Relaxed structures from a DFT study of the etch step (*O)3SiF + HF(g) → (*O)2SiF2 + *OH (HF breaking the Si-O back bond) on α-cristobalite SiO2(101) with 4.9 F per nm²

They can include metastable forms, forms that only their symmetry keeps from distorting, and reference structures, such as a clean host or a free molecule. Many lattices were held, and may come from another functional. Learned potentials proposed many of the starting structures, and made any amorphous part.

A slab (9 F, 9 H, 56 O and 32 Si atoms), relaxed in r2SCAN+rVV10 with the first 40 atoms held:
106
Lattice="12.8567 0 0 -2.0524 12.6918 0 0 0 22.5" pbc="T T F"
H 7.08 2.814 6
H 3.353 5.987 6
H -0.375 9.16 6
H 8.755 12.333 6
H 1.73 0.184 6.474
H 10.859 3.357 6.474
H 7.132 6.53 6.474
H 3.405 9.703 6.474
O 5.86 1.102 7.332
O 2.133 4.275 7.332
O 11.262 7.448 7.332
O 7.535 10.621 7.332
Si 6.589 2.542 7.355
Si 2.862 5.715 7.355
Si -0.866 8.888 7.355
Si 8.264 12.061 7.355
Si 2.254 0.295 7.843
O 9.267 0.518 7.774
Si 11.383 3.467 7.843
O 5.539 3.691 7.774
Si 7.656 6.64 7.843
O 1.812 6.864 7.774
Si 3.929 9.813 7.843
O 10.941 10.037 7.774
O 0 2.816 7.898
O 9.129 5.989 7.898
O 5.402 9.162 7.898
O 1.675 12.335 7.898
Si 5.232 0.017 8.345
O 2.383 1.84 8.29
Si 1.505 3.19 8.345
O 11.512 5.013 8.29
Si 10.634 6.363 8.345
O 7.785 8.186 8.29
Si 6.907 9.536 8.345
O 4.058 11.358 8.29
O 7.806 2.577 8.414
O 4.078 5.75 8.414
O 0.351 8.923 8.414
O 9.481 12.096 8.414
Si 9.103 1.72 8.845
Si 5.376 4.892 8.848
Si 1.649 8.065 8.846
Si 10.779 11.237 8.845
O 10.41 2.671 8.869
O 6.681 5.847 8.866
O 2.954 9.02 8.867
O -0.773 12.192 8.868
O 5.262 0.648 9.833
O 1.536 3.815 9.835
O 10.672 7.002 9.829
O 6.948 10.164 9.834
O 8.894 1.136 10.339
O 5.171 4.302 10.333
O 1.442 7.47 10.33
O 10.57 10.642 10.329
Si 4.7 0.374 11.32
O 0.236 2.106 11.321
Si 0.981 3.543 11.326
O 9.386 5.258 11.271
Si 10.109 6.703 11.312
O 5.621 8.461 11.306
Si 6.388 9.882 11.319
O 1.903 11.632 11.313
O 3.664 1.536 11.733
O -0.065 4.701 11.73
O 9.054 7.852 11.728
O 5.358 11.059 11.719
Si 9.509 1.298 11.823
Si 5.784 4.461 11.825
Si 2.048 7.626 11.822
Si -1.679 10.789 11.821
O 10.972 0.625 11.895
O 7.259 3.816 11.876
O 3.517 6.963 11.893
O -0.207 10.134 11.886
O 5.924 6.018 12.237
O 2.198 9.182 12.233
O -1.541 12.343 12.242
Si 12.485 0.992 12.312
O 9.643 2.84 12.275
Si 8.761 4.19 12.311
Si 5.025 7.346 12.306
Si 1.3 10.514 12.305
O 5.919 0.403 12.379
O 2.192 3.582 12.39
O 11.315 6.748 12.383
O 7.593 9.908 12.39
Si 3.503 2.74 12.801
O 4.798 3.689 12.834
Si -0.233 5.904 12.796
O 1.062 6.857 12.835
Si 8.9 9.055 12.795
O 10.197 10.006 12.828
Si 5.168 12.248 12.786
O 8.521 0.523 12.855
F 8.836 4.849 13.734
F 12.519 1.557 13.78
F 5.064 7.929 13.767
F 1.338 11.083 13.771
F 3.294 2.143 14.235
F -0.435 5.311 14.232
F 8.698 8.47 14.234
F 4.981 11.668 14.23
H 8.075 1.714 14.316
F 7.575 2.447 14.593

A slab (9 F, 9 H, 56 O and 32 Si atoms), relaxed in r2SCAN+rVV10 with the first 40 atoms held:
106
Lattice="12.8567 0 0 -2.0524 12.6918 0 0 0 22.5" pbc="T T F"
H 7.08 2.814 6
H 3.353 5.987 6
H -0.375 9.16 6
H 8.755 12.333 6
H 1.73 0.184 6.474
H 10.859 3.357 6.474
H 7.132 6.53 6.474
H 3.405 9.703 6.474
O 5.86 1.102 7.332
O 2.133 4.275 7.332
O 11.262 7.448 7.332
O 7.535 10.621 7.332
Si 6.589 2.542 7.355
Si 2.862 5.715 7.355
Si -0.866 8.888 7.355
Si 8.264 12.061 7.355
Si 2.254 0.295 7.843
O 9.267 0.518 7.774
Si 11.383 3.467 7.843
O 5.539 3.691 7.774
Si 7.656 6.64 7.843
O 1.812 6.864 7.774
Si 3.929 9.813 7.843
O 10.941 10.037 7.774
O 0 2.816 7.898
O 9.129 5.989 7.898
O 5.402 9.162 7.898
O 1.675 12.335 7.898
Si 5.232 0.017 8.345
O 2.383 1.84 8.29
Si 1.505 3.19 8.345
O 11.512 5.013 8.29
Si 10.634 6.363 8.345
O 7.785 8.186 8.29
Si 6.907 9.536 8.345
O 4.058 11.358 8.29
O 7.806 2.577 8.414
O 4.078 5.75 8.414
O 0.351 8.923 8.414
O 9.481 12.096 8.414
Si 9.104 1.719 8.848
Si 5.375 4.892 8.843
Si 1.649 8.065 8.846
Si 10.779 11.237 8.846
O 10.409 2.674 8.867
O 6.681 5.844 8.87
O 2.954 9.019 8.868
O -0.774 12.194 8.867
O 5.272 0.649 9.83
O 1.544 3.824 9.831
O 10.676 6.995 9.832
O 6.936 10.166 9.834
O 8.906 1.128 10.334
O 5.153 4.299 10.332
O 1.448 7.467 10.332
O 10.582 10.637 10.33
Si 4.752 0.335 11.323
Si 1.047 3.532 11.336
O 9.476 5.221 11.315
Si 10.158 6.683 11.328
O 5.703 8.403 11.306
Si 6.41 9.858 11.329
O 1.966 11.589 11.305
O 0.354 2.075 11.357
O 11.041 0.622 11.82
Si 9.549 1.242 11.816
O 3.689 1.472 11.758
O 7.313 3.804 11.778
Si 5.834 4.43 11.79
O -0.015 4.657 11.785
O 3.559 6.945 11.844
Si 2.086 7.604 11.813
O 9.084 7.804 11.766
O -0.166 10.111 11.85
Si -1.643 10.762 11.815
O 5.341 10.976 11.779
O 2.232 9.152 12.246
Si 12.534 0.964 12.308
O 9.67 2.784 12.282
O 2.31 3.611 12.347
Si 8.803 4.134 12.3
O 5.933 5.964 12.272
Si 5.058 7.313 12.299
Si 1.336 10.485 12.295
O -1.499 12.309 12.258
O 5.981 0.387 12.363
O 11.39 6.75 12.369
O 7.644 9.897 12.368
O 8.618 0.395 12.812
Si 3.56 2.703 12.787
O 4.933 3.568 12.838
Si -0.182 5.89 12.815
O 1.132 6.817 12.841
Si 8.934 9.036 12.801
O 10.25 9.962 12.824
Si 5.217 12.217 12.815
F 8.776 4.748 13.746
F 12.524 1.52 13.779
F 5.065 7.895 13.76
F 1.347 11.067 13.757
H 6.201 2.722 14.036
F 3.343 2.167 14.244
F 8.715 8.48 14.25
F 6.997 2.353 14.35
F -0.408 5.336 14.263
F 4.983 11.664 14.26

A slab (9 F, 9 H, 56 O and 32 Si atoms), relaxed in r2SCAN+rVV10 with the first 40 atoms held:
106
Lattice="12.8567 0 0 -2.0524 12.6918 0 0 0 22.5" pbc="T T F"
H 7.08 2.814 6
H 3.353 5.987 6
H -0.375 9.16 6
H 8.755 12.333 6
H 1.73 0.184 6.474
H 10.859 3.357 6.474
H 7.132 6.53 6.474
H 3.405 9.703 6.474
O 5.86 1.102 7.332
O 2.133 4.275 7.332
O 11.262 7.448 7.332
O 7.535 10.621 7.332
Si 6.589 2.542 7.355
Si 2.862 5.715 7.355
Si -0.866 8.888 7.355
Si 8.264 12.061 7.355
Si 2.254 0.295 7.843
O 9.267 0.518 7.774
Si 11.383 3.467 7.843
O 5.539 3.691 7.774
Si 7.656 6.64 7.843
O 1.812 6.864 7.774
Si 3.929 9.813 7.843
O 10.941 10.037 7.774
O 0 2.816 7.898
O 9.129 5.989 7.898
O 5.402 9.162 7.898
O 1.675 12.335 7.898
Si 5.232 0.017 8.345
O 2.383 1.84 8.29
Si 1.505 3.19 8.345
O 11.512 5.013 8.29
Si 10.634 6.363 8.345
O 7.785 8.186 8.29
Si 6.907 9.536 8.345
O 4.058 11.358 8.29
O 7.806 2.577 8.414
O 4.078 5.75 8.414
O 0.351 8.923 8.414
O 9.481 12.096 8.414
Si 9.103 1.718 8.845
Si 5.375 4.892 8.844
Si 1.649 8.064 8.846
Si 10.779 11.238 8.846
O 10.408 2.675 8.868
O 6.682 5.845 8.868
O 2.954 9.02 8.867
O -0.774 12.193 8.867
O 5.266 0.649 9.832
O 1.543 3.824 9.832
O 10.666 6.985 9.837
O 6.937 10.17 9.832
O 8.901 1.12 10.328
O 5.162 4.297 10.327
O 1.451 7.468 10.333
O 10.581 10.642 10.332
Si 4.734 0.364 11.328
O 0.273 2.098 11.315
Si 1.006 3.537 11.326
Si 10.137 6.71 11.335
O 5.68 8.431 11.312
Si 6.396 9.88 11.325
O 1.948 11.615 11.323
O 9.416 5.264 11.357
O -0.048 4.686 11.747
O 9.082 7.856 11.75
O 11.012 0.606 11.847
Si 9.53 1.246 11.813
O 3.681 1.509 11.752
O 7.275 3.787 11.82
Si 5.798 4.436 11.807
Si 2.08 7.613 11.817
Si -1.65 10.789 11.817
O 5.331 11.011 11.756
O 3.553 6.955 11.866
O -0.178 10.13 11.87
O 9.665 2.799 12.248
O 5.952 5.986 12.24
O 2.22 9.164 12.244
O -1.502 12.34 12.243
Si 12.511 0.982 12.296
Si 8.77 4.129 12.293
Si 5.059 7.322 12.299
Si 1.328 10.501 12.306
O 5.961 0.411 12.373
O 2.224 3.579 12.381
O 11.365 6.767 12.38
O 7.622 9.928 12.375
O 8.582 0.435 12.822
Si 3.525 2.725 12.804
O 4.829 3.664 12.831
Si -0.199 5.901 12.799
O 1.113 6.829 12.838
Si 8.921 9.076 12.797
O 10.23 10.01 12.833
Si 5.194 12.236 12.806
F 12.518 1.55 13.764
F 8.764 4.676 13.784
F 5.085 7.888 13.767
F 1.348 11.064 13.774
F 3.306 2.155 14.247
F -0.422 5.324 14.241
F 8.707 8.499 14.24
F 4.971 11.661 14.247
F 7.312 2.524 14.627
H 7.779 3.26 14.94

A slab (9 F, 9 H, 56 O and 32 Si atoms), relaxed in r2SCAN+rVV10 with the first 40 atoms held:
106
Lattice="12.8567 0 0 -2.0524 12.6918 0 0 0 22.5" pbc="T T F"
H 7.08 2.814 6
H 3.353 5.987 6
H -0.375 9.16 6
H 8.755 12.333 6
H 1.73 0.184 6.474
H 10.859 3.357 6.474
H 7.132 6.53 6.474
H 3.405 9.703 6.474
O 5.86 1.102 7.332
O 2.133 4.275 7.332
O 11.262 7.448 7.332
O 7.535 10.621 7.332
Si 6.589 2.542 7.355
Si 2.862 5.715 7.355
Si -0.866 8.888 7.355
Si 8.264 12.061 7.355
Si 2.254 0.295 7.843
O 9.267 0.518 7.774
Si 11.383 3.467 7.843
O 5.539 3.691 7.774
Si 7.656 6.64 7.843
O 1.812 6.864 7.774
Si 3.929 9.813 7.843
O 10.941 10.037 7.774
O 0 2.816 7.898
O 9.129 5.989 7.898
O 5.402 9.162 7.898
O 1.675 12.335 7.898
Si 5.232 0.017 8.345
O 2.383 1.84 8.29
Si 1.505 3.19 8.345
O 11.512 5.013 8.29
Si 10.634 6.363 8.345
O 7.785 8.186 8.29
Si 6.907 9.536 8.345
O 4.058 11.358 8.29
O 7.806 2.577 8.414
O 4.078 5.75 8.414
O 0.351 8.923 8.414
O 9.481 12.096 8.414
Si 9.104 1.719 8.846
Si 5.376 4.892 8.845
Si 1.649 8.064 8.846
Si 10.779 11.238 8.845
O 10.408 2.674 8.868
O 6.682 5.846 8.868
O 2.954 9.02 8.868
O -0.774 12.193 8.868
O 5.266 0.646 9.833
O 1.543 3.82 9.834
O 10.669 6.986 9.836
O 6.938 10.17 9.833
O 8.902 1.122 10.33
O 5.161 4.3 10.329
O 1.45 7.466 10.331
O 10.582 10.639 10.33
Si 4.742 0.35 11.33
O 0.299 2.077 11.32
Si 1.017 3.524 11.33
O 9.442 5.229 11.333
Si 10.143 6.684 11.331
O 5.688 8.409 11.291
Si 6.4 9.86 11.323
O 1.955 11.602 11.32
O 11.021 0.603 11.837
Si 9.536 1.236 11.814
O 3.688 1.491 11.764
O 7.286 3.787 11.805
Si 5.808 4.43 11.806
O -0.042 4.662 11.762
Si 2.082 7.603 11.814
O 9.077 7.817 11.76
Si -1.648 10.77 11.815
O 5.33 10.978 11.77
O 3.555 6.944 11.856
O -0.173 10.115 11.861
O 2.225 9.152 12.245
Si 12.519 0.967 12.296
O 9.661 2.781 12.272
Si 8.777 4.122 12.299
O 5.952 5.977 12.254
Si 5.061 7.313 12.29
Si 1.331 10.488 12.301
O -1.504 12.318 12.254
O 5.974 0.393 12.369
O 2.242 3.572 12.379
O 11.371 6.748 12.376
O 7.627 9.899 12.372
O 8.598 0.401 12.814
Si 3.539 2.715 12.806
O 4.846 3.648 12.829
Si -0.194 5.887 12.803
O 1.118 6.815 12.834
Si 8.925 9.046 12.796
O 10.236 9.977 12.824
Si 5.203 12.214 12.807
F 12.521 1.537 13.764
F 8.775 4.708 13.766
F 5.08 7.901 13.751
F 1.346 11.053 13.77
F 8.712 8.484 14.246
F 3.32 2.156 14.255
F -0.417 5.324 14.251
F 4.976 11.66 14.256
F 7.225 2.44 14.458
H 7.513 2.967 15.161
